Relaxed structures from a DFT study of Sn on Si's site at the intrinsic stacking fault on (111) in Si (Fd-3m)

They can include metastable forms, forms that only their symmetry keeps from distorting, and reference structures, such as a clean host or a free molecule. Many lattices were held, and may come from another functional. Learned potentials proposed many of the starting structures, and made any amorphous part.

A periodic cell with the fault and a point defect at one site (191 Si and 1 Sn atoms), relaxed in r2SCAN:
192
Lattice="11.54 -6.6626 0 0 13.3252 0 0 0 25.1684" pbc="T T T"
Si 5.764 -3.328 2.325
Si 9.616 -3.331 2.329
Si 0 0 2.333
Si 3.847 0 2.33
Si 7.694 0 2.334
Si 1.924 3.331 2.329
Si 5.776 3.334 2.324
Si 9.617 3.33 2.329
Si 0 6.655 2.324
Si 3.847 6.662 2.334
Si 7.693 6.662 2.33
Si 1.924 9.993 2.329
Si 7.687 -4.438 3.102
Si 1.925 -1.112 3.114
Si 5.769 -1.11 3.117
Si 9.617 -1.112 3.117
Si 0.001 2.222 3.114
Si 3.854 2.225 3.102
Si 7.695 2.221 3.116
Si 1.924 5.55 3.116
Si 5.772 5.552 3.117
Si 9.616 5.551 3.114
Si 0.001 8.875 3.101
Si 3.846 8.884 3.117
Si 7.68 -4.435 5.451
Si 1.924 -1.111 5.468
Si 5.768 -1.11 5.472
Si 9.616 -1.113 5.472
Si -0.001 2.222 5.468
Si 3.859 2.227 5.451
Si 7.695 2.221 5.472
Si 1.924 5.55 5.472
Si 5.771 5.553 5.472
Si 9.615 5.551 5.468
Si 0 8.869 5.45
Si 3.845 8.884 5.472
Si 9.599 -5.542 6.228
Si 1.941 1.121 6.227
Si 0 11.084 6.227
Si 3.846 -2.221 6.258
Si 7.691 -2.221 6.254
Si 5.771 1.112 6.254
Si 9.618 1.108 6.254
Si 0 4.441 6.258
Si 3.849 4.441 6.254
Si 7.694 4.441 6.258
Si 1.922 7.771 6.254
Si 5.769 7.774 6.254
Si 9.594 -5.54 8.571
Si 3.845 -2.221 8.614
Si 7.691 -2.223 8.609
Si 1.944 1.123 8.57
Si 5.769 1.11 8.609
Si 9.617 1.109 8.608
Si 0 4.441 8.614
Si 3.848 4.44 8.609
Si 7.693 4.441 8.613
Si 11.539 4.417 8.571
Si 1.922 7.772 8.609
Si 5.77 7.773 8.609
Si -0.001 0 9.218
Si 9.615 -3.332 9.401
Si 3.846 0.002 9.401
Si 7.693 -0.001 9.396
Si 1.925 3.33 9.401
Si 5.771 3.331 9.403
Si 9.618 3.329 9.401
Si 0 6.662 9.402
Si 3.846 6.662 9.397
Si 7.692 6.664 9.401
Si 1.921 9.992 9.401
Si 5.769 9.993 9.403
Si 5.763 -3.328 11.776
Si 9.589 -3.295 11.776
Sn 0 0 11.761
Si 3.891 0.005 11.776
Si 7.694 0 11.768
Si 5.778 3.334 11.776
Si 9.599 3.289 11.775
Si 1.951 3.368 11.776
Si 0 6.655 11.776
Si 3.847 6.662 11.768
Si 7.648 6.668 11.776
Si 1.941 9.952 11.776
Si 9.474 -5.47 12.623
Si 3.84 -2.218 12.571
Si 7.672 -2.2 12.568
Si 5.799 1.116 12.568
Si 9.608 1.081 12.568
Si 2.065 1.192 12.622
Si 0 4.435 12.571
Si 7.699 4.445 12.571
Si 3.868 4.462 12.568
Si 1.932 7.744 12.568
Si 5.74 7.78 12.568
Si 0 10.94 12.622
Si 3.844 -2.22 14.945
Si 7.689 -2.218 14.941
Si 5.775 1.111 14.941
Si 9.616 1.105 14.941
Si 0.001 4.439 14.945
Si 3.852 4.445 14.941
Si 7.696 4.443 14.945
Si 1.925 7.768 14.941
Si 5.765 7.774 14.941
Si 9.594 -5.539 14.973
Si 1.945 1.123 14.973
Si 0 11.078 14.973
Si 5.768 -3.33 15.732
Si 9.613 -3.319 15.745
Si 0 0 15.708
Si 3.859 -0.002 15.745
Si 7.694 0 15.735
Si 1.929 3.343 15.745
Si 5.773 3.331 15.731
Si 9.609 3.321 15.745
Si 0.001 6.66 15.731
Si 3.847 6.662 15.735
Si 7.682 6.661 15.745
Si 1.931 9.984 15.745
Si 5.771 -3.332 18.086
Si 9.616 -3.325 18.094
Si 0.001 0 18.067
Si 3.854 -0.003 18.094
Si 7.694 -0.001 18.088
Si 1.926 3.338 18.094
Si 5.771 3.331 18.086
Si 9.612 3.327 18.094
Si 0.001 6.663 18.086
Si 3.848 6.662 18.088
Si 7.688 6.66 18.094
Si 1.93 9.989 18.094
Si 7.694 -4.442 18.871
Si 1.923 -1.11 18.864
Si 5.775 -1.113 18.876
Si 9.618 -1.106 18.875
Si 0.001 2.219 18.863
Si 3.848 2.221 18.871
Si 7.69 2.218 18.875
Si 5.767 5.549 18.875
Si 1.924 5.557 18.875
Si 9.619 5.553 18.863
Si 0.001 8.883 18.871
Si 3.852 8.881 18.876
Si 7.694 -4.442 21.225
Si 1.923 -1.11 21.219
Si 5.773 -1.112 21.228
Si 9.618 -1.109 21.228
Si 0.002 2.218 21.218
Si 3.848 2.221 21.225
Si 7.693 2.22 21.227
Si 1.924 5.554 21.228
Si 5.769 5.551 21.228
Si 9.62 5.553 21.218
Si 0.001 8.883 21.225
Si 3.85 8.882 21.228
Si 9.619 -5.553 22.006
Si 3.846 -2.22 22.005
Si 7.696 -2.222 22.011
Si 1.924 1.11 22.006
Si 5.771 1.109 22.011
Si 9.618 1.111 22.01
Si 0.001 4.439 22.004
Si 3.847 4.441 22.01
Si 7.697 4.443 22.004
Si 1.925 7.774 22.01
Si 5.772 7.772 22.011
Si 0.002 11.105 22.006
Si 9.618 -5.553 24.361
Si 3.845 -2.22 24.357
Si 7.694 -2.221 24.364
Si 1.924 1.11 24.361
Si 5.771 1.11 24.364
Si 9.617 1.11 24.363
Si 0.001 4.438 24.357
Si 3.847 4.441 24.363
Si 7.697 4.443 24.357
Si 1.924 7.773 24.363
Si 5.771 7.773 24.364
Si 0.001 11.104 24.36
Si 5.768 -3.33 25.141
Si 9.618 -3.332 25.144
Si 0.001 0 25.146
Si 3.847 -0.001 25.144
Si 7.694 0 25.148
Si 1.924 3.331 25.144
Si 5.775 3.333 25.141
Si 9.618 3.332 25.144
Si 0.001 6.658 25.14
Si 3.848 6.662 25.148
Si 7.695 6.662 25.144
Si 1.924 9.994 25.144

A periodic cell with the fault and a point defect at one site (191 Si and 1 Sn atoms), relaxed in r2SCAN:
192
Lattice="11.54 -6.6626 0 0 13.3252 0 0 0 25.1684" pbc="T T T"
Si 5.761 -3.327 2.32
Si 9.617 -3.332 2.329
Si 0 0 2.334
Si 3.847 0 2.329
Si 7.694 0 2.331
Si 1.924 3.33 2.328
Si 5.779 3.336 2.319
Si 9.618 3.331 2.329
Si 0 6.652 2.319
Si 3.847 6.662 2.331
Si 7.694 6.663 2.329
Si 1.923 9.994 2.329
Si 7.683 -4.435 3.096
Si 1.924 -1.111 3.118
Si 5.769 -1.109 3.114
Si 9.617 -1.113 3.114
Si 0.001 2.221 3.118
Si 3.859 2.227 3.095
Si 7.696 2.221 3.114
Si 1.924 5.55 3.114
Si 5.772 5.553 3.114
Si 9.617 5.552 3.118
Si 0.001 8.87 3.095
Si 3.845 8.884 3.114
Si 7.676 -4.432 5.442
Si 3.864 2.23 5.442
Si 0 8.863 5.442
Si 1.926 -1.112 5.475
Si 5.769 -1.108 5.469
Si 9.615 -1.113 5.469
Si 0 2.224 5.475
Si 7.696 2.22 5.469
Si 1.926 5.55 5.469
Si 5.771 5.554 5.47
Si 9.614 5.551 5.475
Si 3.844 8.883 5.469
Si 9.592 -5.538 6.222
Si 1.949 1.125 6.222
Si 0 11.075 6.222
Si 3.849 -2.222 6.257
Si 7.69 -2.22 6.253
Si 5.773 1.112 6.253
Si 9.618 1.106 6.253
Si 0.001 4.444 6.257
Si 3.851 4.443 6.253
Si 7.692 4.44 6.257
Si 1.923 7.769 6.253
Si 5.767 7.775 6.253
Si 9.474 -5.47 8.556
Si 3.841 -2.218 8.611
Si 7.672 -2.203 8.609
Si 5.797 1.118 8.609
Si 9.61 1.082 8.609
Si 2.065 1.193 8.555
Si 0 4.436 8.611
Si 7.698 4.444 8.611
Si 3.868 4.46 8.609
Si 1.929 7.746 8.609
Si 5.743 7.781 8.61
Si -0.001 10.94 8.556
Si 5.763 -3.328 9.402
Si 9.59 -3.296 9.401
Sn 0 0 9.402
Si 3.891 0.006 9.401
Si 7.694 -0.001 9.401
Si 5.777 3.334 9.402
Si 9.599 3.289 9.401
Si 1.951 3.367 9.401
Si 0 6.655 9.401
Si 3.847 6.662 9.401
Si 7.649 6.668 9.401
Si 1.94 9.953 9.401
Si 5.769 -3.331 11.775
Si 9.615 -3.332 11.776
Si 3.847 0.002 11.776
Si 7.694 -0.001 11.774
Si 1.926 3.331 11.776
Si 5.771 3.331 11.775
Si 9.618 3.329 11.776
Si 0.001 6.662 11.775
Si 3.847 6.662 11.774
Si 7.693 6.664 11.776
Si 1.921 9.993 11.776
Si 0 0.001 11.944
Si 9.597 -5.541 12.606
Si 3.846 -2.221 12.568
Si 7.692 -2.221 12.569
Si 1.942 1.122 12.606
Si 5.771 1.109 12.569
Si 9.616 1.109 12.569
Si 0 4.441 12.567
Si 3.848 4.442 12.569
Si 7.694 4.441 12.568
Si 1.924 7.773 12.569
Si 5.769 7.773 12.569
Si -0.001 11.082 12.606
Si 3.845 -2.22 14.942
Si 7.692 -2.22 14.942
Si 5.772 1.111 14.942
Si 9.617 1.108 14.942
Si 0 4.44 14.941
Si 3.849 4.443 14.942
Si 7.696 4.443 14.942
Si 1.924 7.771 14.942
Si 5.769 7.774 14.942
Si 9.603 -5.544 14.969
Si 1.937 1.119 14.969
Si 0 11.089 14.969
Si 5.769 -3.33 15.73
Si 9.615 -3.323 15.741
Si 0 0 15.729
Si 3.855 -0.002 15.741
Si 7.694 0 15.73
Si 1.927 3.34 15.741
Si 5.772 3.332 15.73
Si 9.611 3.325 15.741
Si 0.001 6.661 15.73
Si 3.847 6.663 15.73
Si 7.686 6.661 15.741
Si 1.929 9.988 15.741
Si 5.771 -3.332 18.084
Si 9.617 -3.327 18.091
Si 0 0 18.082
Si 3.851 -0.002 18.091
Si 7.694 0 18.084
Si 1.924 3.336 18.091
Si 5.77 3.331 18.084
Si 9.613 3.329 18.091
Si 0 6.663 18.084
Si 3.847 6.663 18.084
Si 7.69 6.66 18.091
Si 1.928 9.991 18.091
Si 7.694 -4.442 18.869
Si 1.924 -1.11 18.867
Si 5.774 -1.112 18.871
Si 9.617 -1.107 18.871
Si 0.001 2.221 18.867
Si 3.847 2.221 18.869
Si 7.691 2.219 18.871
Si 1.924 5.556 18.871
Si 5.768 5.551 18.872
Si 9.618 5.552 18.867
Si 0.001 8.883 18.869
Si 3.85 8.882 18.871
Si 7.694 -4.442 21.224
Si 1.923 -1.11 21.22
Si 5.773 -1.112 21.224
Si 9.617 -1.108 21.224
Si 0.001 2.22 21.22
Si 3.847 2.221 21.223
Si 7.692 2.22 21.224
Si 1.924 5.554 21.224
Si 5.769 5.551 21.225
Si 9.618 5.553 21.221
Si 0 8.884 21.223
Si 3.849 8.882 21.224
Si 9.618 -5.552 22.007
Si 3.846 -2.22 22.002
Si 7.696 -2.221 22.008
Si 1.924 1.11 22.006
Si 5.77 1.109 22.008
Si 9.617 1.112 22.008
Si 0.001 4.441 22.002
Si 3.846 4.442 22.008
Si 7.695 4.442 22.002
Si 1.924 7.774 22.008
Si 5.772 7.772 22.008
Si 0.001 11.105 22.006
Si 9.618 -5.553 24.361
Si 3.845 -2.22 24.354
Si 7.694 -2.221 24.362
Si 1.924 1.11 24.36
Si 5.77 1.11 24.361
Si 9.617 1.111 24.361
Si 0.001 4.439 24.354
Si 3.847 4.442 24.361
Si 7.696 4.443 24.355
Si 1.924 7.773 24.361
Si 5.771 7.773 24.362
Si 0.001 11.105 24.361
Si 5.767 -3.329 25.137
Si 9.619 -3.332 25.143
Si 0.001 0 25.147
Si 3.847 -0.001 25.143
Si 7.694 0 25.145
Si 1.923 3.331 25.143
Si 5.775 3.334 25.137
Si 9.617 3.332 25.143
Si 0.001 6.658 25.137
Si 3.847 6.663 25.145
Si 7.695 6.662 25.144
Si 1.924 9.995 25.143

A periodic cell with the fault and a point defect at one site (191 Si and 1 Sn atoms), relaxed in r2SCAN:
192
Lattice="11.54 -6.6626 0 0 13.3252 0 0 0 25.1684" pbc="T T T"
Si 5.769 -3.331 2.331
Si 9.604 -3.324 2.309
Si 3.848 -0.001 2.328
Si 7.693 0.001 2.331
Si 1.923 3.333 2.328
Si 5.782 3.339 2.309
Si 9.618 3.332 2.33
Si -0.001 6.662 2.33
Si 3.847 6.662 2.331
Si 7.694 6.664 2.331
Si 11.538 6.662 2.327
Si 1.923 9.98 2.309
Si 7.693 -4.44 3.113
Si 11.522 -4.431 3.087
Si 5.771 -1.11 3.116
Si 9.615 -1.11 3.113
Si 3.864 2.232 3.087
Si 7.694 2.223 3.113
Si 1.923 5.553 3.116
Si 5.771 5.552 3.113
Si 9.616 5.552 3.116
Si 0.001 8.883 3.113
Si 3.846 8.883 3.113
Si 1.923 12.195 3.087
Si 11.517 -4.429 5.432
Si 3.869 2.234 5.432
Si 1.923 12.189 5.432
Si 7.695 -4.442 5.47
Si 5.773 -1.112 5.472
Si 9.618 -1.111 5.47
Si 7.691 2.22 5.47
Si 1.923 5.556 5.472
Si 5.768 5.551 5.47
Si 9.613 5.55 5.472
Si 0 8.885 5.47
Si 3.846 8.885 5.47
Si 1.923 1.11 6.075
Si 3.85 -2.219 6.258
Si 7.697 -2.223 6.259
Si 5.77 1.107 6.258
Si 9.617 1.111 6.253
Si 0.003 4.444 6.257
Si 3.844 4.444 6.258
Si 7.69 4.44 6.26
Si 11.537 4.443 6.257
Si 1.923 7.777 6.26
Si 5.77 7.773 6.253
Si 9.616 7.77 6.257
Si 7.699 -2.224 8.615
Si 11.521 -2.183 8.615
Sn 1.923 1.11 8.605
Si 5.813 1.107 8.615
Si 9.617 1.111 8.607
Si 7.687 4.438 8.615
Si 11.516 4.406 8.615
Si 3.865 4.48 8.615
Si 1.924 7.779 8.615
Si 5.77 7.773 8.607
Si 9.573 7.77 8.615
Si 3.87 11.068 8.615
Si 9.62 -3.333 9.409
Si 7.721 -0.006 9.403
Si 11.532 0.026 9.403
Si 5.766 3.329 9.409
Si 9.598 3.311 9.403
Si 3.856 6.689 9.403
Si 7.666 6.656 9.403
Si 1.923 9.998 9.409
Si 5.789 9.973 9.403
Si 3.988 -0.082 9.461
Si 1.923 3.494 9.461
Si 11.398 6.581 9.461
Si 9.62 -3.332 11.782
Si 3.869 -0.013 11.81
Si 7.698 -0.001 11.777
Si 5.768 3.329 11.782
Si 9.614 3.328 11.777
Si 1.923 3.357 11.81
Si 11.518 6.65 11.811
Si -0.001 6.667 11.777
Si 3.848 6.667 11.777
Si 7.689 6.661 11.777
Si 1.924 9.996 11.782
Si 5.774 9.99 11.777
Si 1.924 1.11 12.549
Si 7.695 -2.222 12.57
Si 11.532 -2.211 12.586
Si 5.782 1.112 12.586
Si 9.617 1.111 12.573
Si 7.692 4.441 12.571
Si 11.536 4.43 12.586
Si 3.855 4.451 12.586
Si 1.924 7.774 12.571
Si 5.77 7.772 12.573
Si 9.604 7.775 12.586
Si 3.851 11.092 12.586
Si 7.694 -2.221 14.943
Si 1.924 1.11 14.927
Si 9.617 1.111 14.944
Si 7.694 4.442 14.943
Si 1.924 7.773 14.943
Si 5.77 7.773 14.944
Si 9.611 -5.55 14.953
Si 11.536 -2.217 14.953
Si 5.776 1.113 14.953
Si 3.852 4.446 14.953
Si -0.001 11.098 14.953
Si 3.848 11.098 14.953
Si 5.774 -3.333 15.735
Si 9.615 -3.329 15.738
Si 0.002 0.001 15.725
Si 3.846 0 15.725
Si 7.697 -0.001 15.735
Si 1.924 3.33 15.725
Si 5.773 3.333 15.738
Si 9.614 3.33 15.735
Si 0 6.666 15.735
Si 3.847 6.666 15.735
Si 7.691 6.661 15.735
Si 1.924 9.991 15.738
Si 5.772 -3.332 18.087
Si 9.616 -3.331 18.089
Si 0.002 0.001 18.079
Si 3.846 0.001 18.079
Si 7.696 -0.001 18.086
Si 1.924 3.33 18.079
Si 5.771 3.332 18.089
Si 9.615 3.33 18.086
Si 0 6.665 18.087
Si 3.847 6.665 18.087
Si 7.692 6.662 18.086
Si 1.924 9.993 18.089
Si 7.694 -4.443 18.87
Si 1.924 -1.109 18.866
Si 5.769 -1.109 18.863
Si 9.618 -1.11 18.87
Si 0.002 2.221 18.866
Si 3.846 2.22 18.867
Si 7.694 2.22 18.87
Si 1.924 5.551 18.863
Si 5.769 5.553 18.87
Si 9.619 5.553 18.863
Si 0 8.885 18.87
Si 3.848 8.885 18.871
Si 7.693 -4.442 21.223
Si 1.924 -1.109 21.221
Si 5.768 -1.109 21.216
Si 9.617 -1.109 21.223
Si 0.001 2.221 21.221
Si 3.847 2.221 21.221
Si 7.694 2.221 21.223
Si 1.924 5.551 21.216
Si 5.77 5.553 21.223
Si 9.619 5.554 21.216
Si 0 8.884 21.223
Si 3.848 8.884 21.223
Si 9.618 -5.552 22.003
Si 3.847 -2.22 22.004
Si 7.691 -2.219 22
Si 1.924 1.111 22.007
Si 5.77 1.11 22.004
Si 9.617 1.111 22.008
Si 0.001 4.442 22.004
Si 3.846 4.442 22.004
Si 7.697 4.444 22
Si 1.924 7.77 22
Si 5.77 7.774 22.008
Si 0 11.106 22.003
Si 9.616 -5.552 24.357
Si 3.847 -2.221 24.357
Si 7.688 -2.217 24.352
Si 1.923 1.111 24.361
Si 5.771 1.111 24.357
Si 9.617 1.111 24.362
Si 0 4.443 24.357
Si 3.847 4.443 24.357
Si 7.699 4.445 24.352
Si 1.923 7.767 24.352
Si 5.77 7.774 24.362
Si 0 11.104 24.357
Si 11.539 -6.663 25.142
Si 5.77 -3.33 25.144
Si 9.61 -3.327 25.129
Si 3.848 0 25.142
Si 7.693 0.001 25.144
Si 1.924 3.333 25.142
Si 5.777 3.336 25.129
Si 9.617 3.332 25.144
Si 0 6.663 25.144
Si 3.847 6.663 25.144
Si 7.694 6.663 25.144
Si 1.923 9.987 25.129

A periodic cell with the fault and a point defect at one site (191 Si and 1 Sn atoms), relaxed in r2SCAN:
192
Lattice="11.54 -6.6626 0 0 13.3252 0 0 0 25.1684" pbc="T T T"
Si 9.599 -3.321 2.3
Si 3.849 -0.001 2.333
Si 7.693 0.003 2.329
Si 11.538 -0.002 2.329
Si 1.923 3.335 2.332
Si 5.787 3.342 2.3
Si 9.619 3.331 2.329
Si 3.848 6.661 2.329
Si 7.694 6.665 2.329
Si 11.537 6.661 2.333
Si 1.923 9.973 2.3
Si 5.768 9.994 2.329
Si 7.691 -4.439 3.113
Si 11.515 -4.427 3.079
Si 5.772 -1.111 3.116
Si 9.613 -1.109 3.113
Si 3.872 2.236 3.079
Si 7.695 2.224 3.113
Si 1.923 5.555 3.116
Si 5.773 5.554 3.114
Si 9.615 5.551 3.116
Si 0.001 8.88 3.113
Si 3.846 8.881 3.114
Si 1.923 12.185 3.08
Si 11.398 -4.36 5.413
Si 3.989 2.303 5.413
Si 1.924 12.051 5.413
Si 5.767 -1.108 5.471
Si 9.597 -1.092 5.471
Si 7.719 2.229 5.472
Si 11.534 2.195 5.471
Si 1.923 5.549 5.471
Si 5.789 5.571 5.472
Si 9.62 5.554 5.471
Si 3.853 8.858 5.472
Si 7.668 8.891 5.472
Si 7.688 -2.218 6.259
Si 11.516 -2.186 6.257
Sn 1.923 1.111 6.252
Si 5.813 1.115 6.258
Si 9.617 1.111 6.259
Si 7.698 4.445 6.259
Si 11.522 4.403 6.258
Si 3.871 4.477 6.258
Si 1.924 7.767 6.259
Si 5.77 7.773 6.259
Si 9.574 7.777 6.258
Si 3.865 11.066 6.258
Si 9.617 -5.549 8.615
Si 7.691 -2.219 8.614
Si 11.537 -2.223 8.615
Si 5.77 1.114 8.616
Si 9.617 1.111 8.613
Si 3.849 4.44 8.615
Si 7.696 4.443 8.614
Si 1.923 7.77 8.614
Si 5.77 7.773 8.614
Si 0.003 11.103 8.615
Si 3.844 11.103 8.615
Si 1.923 1.11 8.78
Si 5.769 -3.331 9.404
Si 9.614 -3.33 9.407
Si 3.867 -0.011 9.441
Si 7.693 0.002 9.404
Si 5.773 3.333 9.407
Si 9.618 3.331 9.404
Si 1.923 3.354 9.441
Si -0.001 6.661 9.404
Si 3.848 6.662 9.404
Si 7.694 6.664 9.404
Si 11.52 6.651 9.441
Si 1.924 9.991 9.407
Si 5.772 -3.332 11.777
Si 9.619 -3.332 11.78
Si 3.861 -0.008 11.804
Si 7.695 -0.001 11.777
Si 1.924 3.348 11.804
Si 5.769 3.331 11.78
Si 9.615 3.331 11.777
Si 0.001 6.665 11.777
Si 3.847 6.665 11.777
Si 7.692 6.662 11.777
Si 11.526 6.655 11.804
Si 1.924 9.997 11.78
Si 7.695 -2.221 12.57
Si 11.535 -2.214 12.581
Si 1.923 1.111 12.567
Si 5.779 1.112 12.581
Si 9.617 1.111 12.568
Si 3.852 4.448 12.581
Si 7.692 4.441 12.57
Si 11.537 4.434 12.581
Si 1.923 7.775 12.57
Si 5.77 7.773 12.569
Si 9.608 7.775 12.581
Si 3.85 11.097 12.581
Si 9.613 -5.55 14.949
Si 7.693 -2.22 14.942
Si 11.537 -2.218 14.949
Si 1.924 1.111 14.938
Si 5.774 1.113 14.949
Si 9.617 1.111 14.94
Si 3.85 4.445 14.949
Si 7.694 4.442 14.942
Si 1.924 7.774 14.942
Si 5.77 7.774 14.94
Si 0 11.101 14.949
Si 3.847 11.101 14.949
Si 5.772 -3.332 15.732
Si 9.615 -3.329 15.736
Si 0.001 0.001 15.728
Si 3.847 0.001 15.728
Si 7.696 0 15.731
Si 1.924 3.332 15.728
Si 5.772 3.333 15.736
Si 9.615 3.331 15.732
Si 0 6.666 15.732
Si 3.848 6.666 15.732
Si 7.691 6.663 15.732
Si 1.924 9.993 15.736
Si 5.771 -3.332 18.084
Si 9.616 -3.33 18.087
Si 0.001 0.001 18.08
Si 3.846 0.001 18.08
Si 7.695 0 18.083
Si 1.924 3.331 18.08
Si 5.771 3.332 18.087
Si 9.615 3.331 18.083
Si 0 6.665 18.084
Si 3.847 6.665 18.084
Si 7.692 6.663 18.084
Si 1.923 9.994 18.087
Si 7.693 -4.442 18.868
Si 1.924 -1.109 18.866
Si 5.769 -1.109 18.861
Si 9.618 -1.109 18.868
Si 0.001 2.221 18.866
Si 3.846 2.221 18.866
Si 7.694 2.22 18.868
Si 1.924 5.551 18.861
Si 5.769 5.553 18.868
Si 9.618 5.554 18.861
Si -0.001 8.885 18.868
Si 3.848 8.885 18.868
Si 7.693 -4.442 21.221
Si 1.923 -1.109 21.22
Si 5.767 -1.109 21.214
Si 9.617 -1.109 21.221
Si 0.001 2.221 21.22
Si 3.846 2.221 21.22
Si 7.694 2.221 21.221
Si 1.923 5.549 21.213
Si 5.77 5.553 21.221
Si 9.619 5.554 21.214
Si -0.001 8.884 21.221
Si 3.847 8.884 21.222
Si 9.617 -5.552 22.002
Si 3.847 -2.219 22.003
Si 7.689 -2.218 21.997
Si 1.924 1.111 22.006
Si 5.769 1.11 22.002
Si 9.617 1.111 22.006
Si 0.001 4.442 22.002
Si 3.846 4.442 22.002
Si 7.698 4.445 21.996
Si 1.923 7.768 21.996
Si 5.77 7.774 22.006
Si 0 11.106 22.003
Si 7.684 -2.215 24.347
Si 7.702 4.447 24.347
Si 1.923 7.763 24.347
Si 9.617 -5.551 24.356
Si 3.846 -2.221 24.356
Si 1.923 1.111 24.362
Si 5.77 1.112 24.356
Si 9.617 1.111 24.36
Si -0.001 4.441 24.356
Si 3.847 4.442 24.356
Si 5.77 7.774 24.36
Si 0.001 11.104 24.356
Si 5.768 -3.33 25.142
Si 9.605 -3.324 25.122
Si 0 0 25.145
Si 3.847 0 25.145
Si 7.692 0.002 25.142
Si 1.923 3.332 25.145
Si 5.782 3.339 25.122
Si 9.619 3.332 25.142
Si 0 6.661 25.142
Si 3.847 6.661 25.142
Si 7.695 6.664 25.142
Si 1.924 9.981 25.122
